Relaxed surfaces of CoV2O6 (P-1)

Miller indices refer to the conventional cell with roughly a = 4.8 Å, b = 7.2 Å, c = 8.9 Å, alpha = 102.0°, beta = 90.3°, gamma = 93.7°. A slab's termination, or an adsorbate's site, needn't be the most stable one. Unless it was free, the lattice is the bulk crystal's, which may come from another functional.

A (100) slab with H added as an adsorbate (6 Co, 1 H, 36 O and 12 V atoms, net moment 19 μB), relaxed in r2SCAN+U with the first 15 atoms held:
55
Lattice="7.198 0 0 -1.8606 8.6683 0 0 0 25.655" pbc="T T F"
O 0.251 3.362 5.825
O -0.364 8.323 5.774
O 0.694 5.973 6.234
V 0.788 4.34 6.931
V 0.293 7.585 6.994
O 2.266 3.434 7.649
O 2.933 0.521 7.783
O -0.997 7.288 8.131
O -0.399 4.334 8.224
O 1.803 6.561 8.331
V 2.246 1.912 8.521
O 0.558 1.563 8.624
Co 5.065 8.538 9.192
Co 6.298 2.759 9.285
Co 5.837 5.709 9.278
O 4.095 6.83 9.698
O 5.398 1.06 9.841
V 2.43 6.549 9.831
O 4.77 4.048 9.869
O 2.911 2.093 10.09
O 2.239 4.933 10.559
O 1.608 7.913 10.654
O -0.016 3.343 10.929
O -1.111 8.383 10.916
O -0.218 5.958 10.985
V 4.409 0.836 11.249
V 3.751 3.92 11.223
V 0.574 4.513 11.892
V -0.068 7.584 11.874
O 4.54 2.456 12.124
O 5.406 0.021 12.233
O 4.339 5.058 12.219
O 2.095 3.449 12.524
O 2.689 0.558 12.579
O 1.447 6.333 12.903
O -0.411 4.363 13.264
O -1.013 7.27 13.298
V 1.92 1.927 13.381
O 0.268 1.602 13.497
Co 4.712 8.492 13.801
Co 5.697 2.681 13.887
Co 5.244 5.548 13.937
O 3.814 6.812 14.438
V 2.134 6.429 14.474
O 5.325 0.978 14.863
O 2.502 2.127 14.935
O 4.779 3.991 15.004
O 2.042 4.92 15.166
O 1.439 7.735 15.469
V 3.275 3.642 16.049
V 4.403 0.332 16.164
O 3.811 1.813 17.073
O 3.531 8.278 17.155
O 3.254 4.305 17.491
H 4.12 1.992 17.968

A (100) slab with H added as an adsorbate (6 Co, 1 H, 36 O and 12 V atoms, net moment 17 μB), relaxed in r2SCAN+U with the first 15 atoms held:
55
Lattice="7.198 0 0 -1.8606 8.6683 0 0 0 25.655" pbc="T T F"
O 0.251 3.362 5.825
O -0.364 8.323 5.774
O 0.694 5.973 6.234
V 0.788 4.34 6.931
V 0.293 7.585 6.994
O 2.266 3.434 7.649
O 2.933 0.521 7.783
O -0.997 7.288 8.131
O -0.399 4.334 8.224
O 1.803 6.561 8.331
V 2.246 1.912 8.521
O 0.558 1.563 8.624
Co 5.065 8.538 9.192
Co 6.298 2.759 9.285
Co 5.837 5.709 9.278
O 4.106 6.818 9.688
V 2.44 6.538 9.826
O 5.407 1.054 9.874
O 4.777 4.041 9.875
O 2.911 2.104 10.085
O 2.24 4.926 10.558
O 1.639 7.885 10.671
O -0.002 3.332 10.943
O -1.12 8.36 10.895
O -0.194 5.956 10.999
V 3.75 3.925 11.223
V 4.415 0.826 11.281
V 0.584 4.501 11.908
V -0.079 7.59 11.871
O 4.524 2.464 12.138
O 4.34 5.08 12.202
O 5.404 0.041 12.298
O 2.677 0.558 12.479
O 2.103 3.496 12.558
O 1.452 6.322 13.004
V 1.927 1.914 13.338
O -0.427 4.38 13.262
O -1.034 7.329 13.296
O 0.264 1.62 13.52
Co 5.687 2.723 13.881
Co 5.226 5.633 13.879
Co 4.683 8.56 13.913
O 3.807 6.87 14.523
V 2.111 6.51 14.571
O 2.616 1.958 14.82
O 5.355 1.105 14.993
O 4.761 4.08 14.975
O 1.407 7.891 15.339
O 2.076 4.991 15.414
V 4.102 0.775 16.141
V 3.482 3.99 16.223
O 3.745 2.384 16.931
O 2.93 8.658 17.328
H 3.939 6.045 17.465
O 3.757 5.102 17.558

A (100) slab with H added as an adsorbate (6 Co, 1 H, 36 O and 12 V atoms, net moment 19 μB), relaxed in r2SCAN+U with the first 15 atoms held:
55
Lattice="7.198 0 0 -1.8606 8.6683 0 0 0 25.655" pbc="T T F"
O 0.251 3.362 5.825
O -0.364 8.323 5.774
O 0.694 5.973 6.234
V 0.788 4.34 6.931
V 0.293 7.585 6.994
O 2.266 3.434 7.649
O 2.933 0.521 7.783
O -0.997 7.288 8.131
O -0.399 4.334 8.224
O 1.803 6.561 8.331
V 2.246 1.912 8.521
O 0.558 1.563 8.624
Co 5.065 8.538 9.192
Co 6.298 2.759 9.285
Co 5.837 5.709 9.278
O 4.093 6.821 9.69
V 2.431 6.539 9.829
O 5.402 1.053 9.855
O 4.78 4.047 9.876
O 2.911 2.105 10.085
O 2.243 4.92 10.557
O 1.607 7.894 10.656
O 0.018 3.341 10.936
O -1.154 8.343 10.912
O -0.214 5.952 10.996
V 3.756 3.931 11.225
V 4.403 0.836 11.26
V 0.597 4.516 11.907
V -0.068 7.592 11.851
O 4.537 2.469 12.118
O 4.343 5.083 12.208
O 5.371 0.033 12.277
O 2.66 0.583 12.463
O 2.11 3.49 12.605
O 1.476 6.276 12.937
V 1.872 1.896 13.337
O -0.422 4.398 13.261
O 0.205 1.601 13.442
O -0.964 7.377 13.359
Co 5.701 2.735 13.833
Co 5.255 5.689 13.874
Co 4.627 8.547 13.917
V 2.115 6.337 14.537
O 3.833 6.869 14.512
H 0.44 8.037 14.817
O 5.268 1.147 14.939
O 2.47 1.778 14.864
O 4.814 4.101 14.941
O 1.259 7.884 15.314
O 2.141 4.868 15.522
V 4.01 0.891 16.095
V 3.647 4.111 16.254
O 3.724 2.462 16.931
O 4.619 0.002 17.242
O 4.173 5.1 17.357

A (100) slab with H added as an adsorbate (6 Co, 1 H, 36 O and 12 V atoms, net moment 19 μB), relaxed in r2SCAN+U with the first 15 atoms held:
55
Lattice="7.198 0 0 -1.8606 8.6683 0 0 0 25.655" pbc="T T F"
O 0.251 3.362 5.825
O -0.364 8.323 5.774
O 0.694 5.973 6.234
V 0.788 4.34 6.931
V 0.293 7.585 6.994
O 2.266 3.434 7.649
O 2.933 0.521 7.783
O -0.997 7.288 8.131
O -0.399 4.334 8.224
O 1.803 6.561 8.331
V 2.246 1.912 8.521
O 0.558 1.563 8.624
Co 5.065 8.538 9.192
Co 6.298 2.759 9.285
Co 5.837 5.709 9.278
O 4.087 6.817 9.685
V 2.429 6.536 9.83
O 5.404 1.058 9.863
O 4.788 4.054 9.894
O 2.925 2.104 10.08
O 2.25 4.92 10.575
O 1.632 7.899 10.683
O 0.03 3.259 10.942
O -1.19 8.393 10.908
O -0.199 5.896 10.996
V 4.423 0.865 11.275
V 3.775 3.955 11.252
V 0.566 4.507 11.837
V -0.027 7.703 11.797
O 4.579 2.497 12.124
O 4.364 5.117 12.224
O 5.384 0.056 12.302
O 2.684 0.671 12.494
O 2.144 3.485 12.604
O 1.589 6.218 13.025
O -0.381 4.383 13.251
V 1.88 1.941 13.375
O 0.216 1.657 13.451
O -0.898 7.435 13.502
Co 5.724 2.76 13.84
Co 5.349 5.754 13.835
Co 4.701 8.58 13.896
O 3.802 6.907 14.537
V 2.171 6.439 14.559
H 0.343 7.86 14.587
O 4.828 4.166 14.905
O 5.278 1.134 14.962
O 2.446 1.83 14.952
O 1.182 7.853 15.142
O 2.148 4.967 15.49
V 3.927 1.022 16.037
V 3.692 4.208 16.223
O 3.834 2.587 16.929
O 4.263 0.02 17.206
O 4.226 5.232 17.291

A (100) slab with H added as an adsorbate (6 Co, 1 H, 36 O and 12 V atoms, net moment 19 μB), relaxed in r2SCAN+U with the first 15 atoms held:
55
Lattice="7.198 0 0 -1.8606 8.6683 0 0 0 25.655" pbc="T T F"
O 0.251 3.362 5.825
O -0.364 8.323 5.774
O 0.694 5.973 6.234
V 0.788 4.34 6.931
V 0.293 7.585 6.994
O 2.266 3.434 7.649
O 2.933 0.521 7.783
O -0.997 7.288 8.131
O -0.399 4.334 8.224
O 1.803 6.561 8.331
V 2.246 1.912 8.521
O 0.558 1.563 8.624
Co 5.065 8.538 9.192
Co 6.298 2.759 9.285
Co 5.837 5.709 9.278
O 4.101 6.818 9.689
V 2.437 6.537 9.829
O 5.402 1.056 9.855
O 4.774 4.043 9.873
O 2.912 2.108 10.086
O 2.238 4.923 10.57
O 1.638 7.887 10.674
O 0.011 3.342 10.935
O -1.121 8.354 10.884
O -0.209 5.954 10.997
V 3.75 3.923 11.221
V 4.41 0.838 11.265
V 0.594 4.507 11.916
V -0.09 7.579 11.869
O 4.53 2.469 12.128
O 4.341 5.082 12.195
O 5.408 0.07 12.282
O 2.649 0.582 12.463
O 2.097 3.46 12.606
O 1.409 6.295 12.976
V 1.839 1.871 13.338
O -0.427 4.37 13.256
O -1.052 7.386 13.301
O 0.178 1.599 13.464
Co 5.261 5.673 13.847
Co 5.673 2.716 13.876
Co 4.581 8.537 13.964
O 3.787 6.845 14.491
V 2.094 6.461 14.56
O 2.458 1.757 14.875
O 4.789 4.123 14.906
O 5.25 1.121 15.04
O 1.415 7.779 15.343
O 2.072 4.962 15.458
V 3.83 0.955 16.022
V 3.611 4.209 16.229
O 3.682 2.63 16.908
O 4.116 5.258 17.301
O 4.002 0.157 17.609
H 2.115 7.86 17.593

A (100) slab with H added as an adsorbate (6 Co, 1 H, 36 O and 12 V atoms, net moment 19 μB), relaxed in r2SCAN+U with the first 15 atoms held:
55
Lattice="7.198 0 0 -1.8606 8.6683 0 0 0 25.655" pbc="T T F"
O 0.251 3.362 5.825
O -0.364 8.323 5.774
O 0.694 5.973 6.234
V 0.788 4.34 6.931
V 0.293 7.585 6.994
O 2.266 3.434 7.649
O 2.933 0.521 7.783
O -0.997 7.288 8.131
O -0.399 4.334 8.224
O 1.803 6.561 8.331
V 2.246 1.912 8.521
O 0.558 1.563 8.624
Co 5.065 8.538 9.192
Co 6.298 2.759 9.285
Co 5.837 5.709 9.278
O 4.096 6.818 9.691
O 5.397 1.056 9.846
V 2.433 6.533 9.831
O 4.775 4.041 9.872
O 2.911 2.105 10.089
O 2.238 4.916 10.567
O 1.632 7.886 10.674
O 0.016 3.342 10.929
O -1.112 8.355 10.875
O -0.217 5.951 10.992
V 3.75 3.913 11.216
V 4.411 0.832 11.255
V 0.594 4.505 11.917
V -0.093 7.575 11.868
O 4.533 2.46 12.125
O 4.333 5.071 12.194
O 5.419 0.054 12.258
O 2.648 0.58 12.477
O 2.091 3.447 12.616
O 1.405 6.285 12.961
O -0.436 4.368 13.248
O -1.066 7.388 13.293
V 1.83 1.861 13.35
O 0.167 1.598 13.458
Co 5.254 5.681 13.834
Co 5.669 2.72 13.885
Co 4.545 8.552 13.964
V 2.09 6.458 14.548
O 3.78 6.842 14.482
O 2.412 1.756 14.91
O 4.793 4.138 14.906
O 5.222 1.126 15.036
O 1.411 7.782 15.308
O 2.069 4.969 15.464
V 3.793 0.974 16.019
V 3.617 4.232 16.23
O 3.702 2.652 16.9
O 4.121 5.281 17.302
O 3.842 0.176 17.611
H 1.953 7.88 17.597

A (100) slab with H added as an adsorbate (6 Co, 1 H, 36 O and 12 V atoms, net moment 19 μB), relaxed in r2SCAN+U with the first 15 atoms held:
55
Lattice="7.198 0 0 -1.8606 8.6683 0 0 0 25.655" pbc="T T F"
O 0.251 3.362 5.825
O -0.364 8.323 5.774
O 0.694 5.973 6.234
V 0.788 4.34 6.931
V 0.293 7.585 6.994
O 2.266 3.434 7.649
O 2.933 0.521 7.783
O -0.997 7.288 8.131
O -0.399 4.334 8.224
O 1.803 6.561 8.331
V 2.246 1.912 8.521
O 0.558 1.563 8.624
Co 5.065 8.538 9.192
Co 6.298 2.759 9.285
Co 5.837 5.709 9.278
O 4.103 6.822 9.693
O 5.391 1.061 9.821
V 2.436 6.541 9.827
O 4.755 4.043 9.86
O 2.903 2.095 10.093
O 2.227 4.928 10.546
O 1.621 7.891 10.666
O -0.048 3.381 10.938
O -1.091 8.367 10.905
O -0.224 5.955 11.002
V 4.417 0.818 11.243
V 3.73 3.906 11.202
V 0.549 4.528 11.925
V -0.072 7.589 11.904
O 4.522 2.441 12.116
O 5.447 0.017 12.196
O 4.321 5.038 12.212
O 2.071 3.45 12.487
O 2.708 0.526 12.58
O 1.404 6.276 12.951
O 0.222 1.552 13.301
V 1.85 1.91 13.305
O -0.447 4.326 13.31
O -1.047 7.277 13.301
Co 5.705 2.629 13.848
Co 4.623 8.413 13.841
Co 5.224 5.512 13.914
V 2.096 6.405 14.544
O 3.796 6.731 14.477
O 5.43 0.991 14.881
O 2.292 2.185 14.89
O 4.639 3.902 14.992
O 2.006 4.926 15.317
O 1.459 7.759 15.442
V 3.273 3.474 15.982
V 4.404 0.425 16.211
O 3.835 1.898 16.885
O 3.444 8.351 17.278
O 3.104 4.261 17.575
H 2.685 5.131 17.571

A (100) slab (6 Co, 36 O and 12 V atoms, net moment 18 μB), relaxed in r2SCAN+U with the first 15 atoms held:
54
Lattice="7.198 0 0 -1.8606 8.6683 0 0 0 25.655" pbc="T T F"
O 0.251 3.362 5.825
O -0.364 8.323 5.774
O 0.694 5.973 6.234
V 0.788 4.34 6.931
V 0.293 7.585 6.994
O 2.266 3.434 7.649
O 2.933 0.521 7.783
O -0.997 7.288 8.131
O -0.399 4.334 8.224
O 1.803 6.561 8.331
V 2.246 1.912 8.521
O 0.558 1.563 8.624
Co 5.065 8.538 9.192
Co 6.298 2.759 9.285
Co 5.837 5.709 9.278
O 4.11 6.813 9.685
V 2.446 6.53 9.824
O 5.398 1.054 9.855
O 4.775 4.039 9.879
O 2.907 2.106 10.085
O 2.238 4.923 10.567
O 1.654 7.868 10.683
O 0.001 3.335 10.944
O -1.112 8.356 10.883
O -0.189 5.955 11.012
V 3.748 3.92 11.226
V 4.425 0.818 11.276
V 0.589 4.494 11.919
V -0.085 7.59 11.874
O 4.526 2.457 12.132
O 4.338 5.08 12.2
O 5.45 0.055 12.269
O 2.685 0.544 12.463
O 2.1 3.489 12.578
O 1.431 6.306 13.054
V 1.892 1.882 13.32
O -0.437 4.373 13.266
O -1.058 7.357 13.296
O 0.227 1.598 13.457
Co 5.696 2.703 13.859
Co 5.236 5.653 13.862
Co 4.615 8.543 13.963
O 3.78 6.849 14.524
V 2.092 6.502 14.621
O 2.531 1.848 14.814
O 4.73 4.075 14.911
O 5.335 1.127 15.017
O 1.405 7.893 15.353
O 2.068 4.983 15.497
V 4.039 0.833 16.147
V 3.549 4.077 16.21
O 3.643 2.446 16.91
O 4.095 5.056 17.311
O 4.684 0.092 17.371
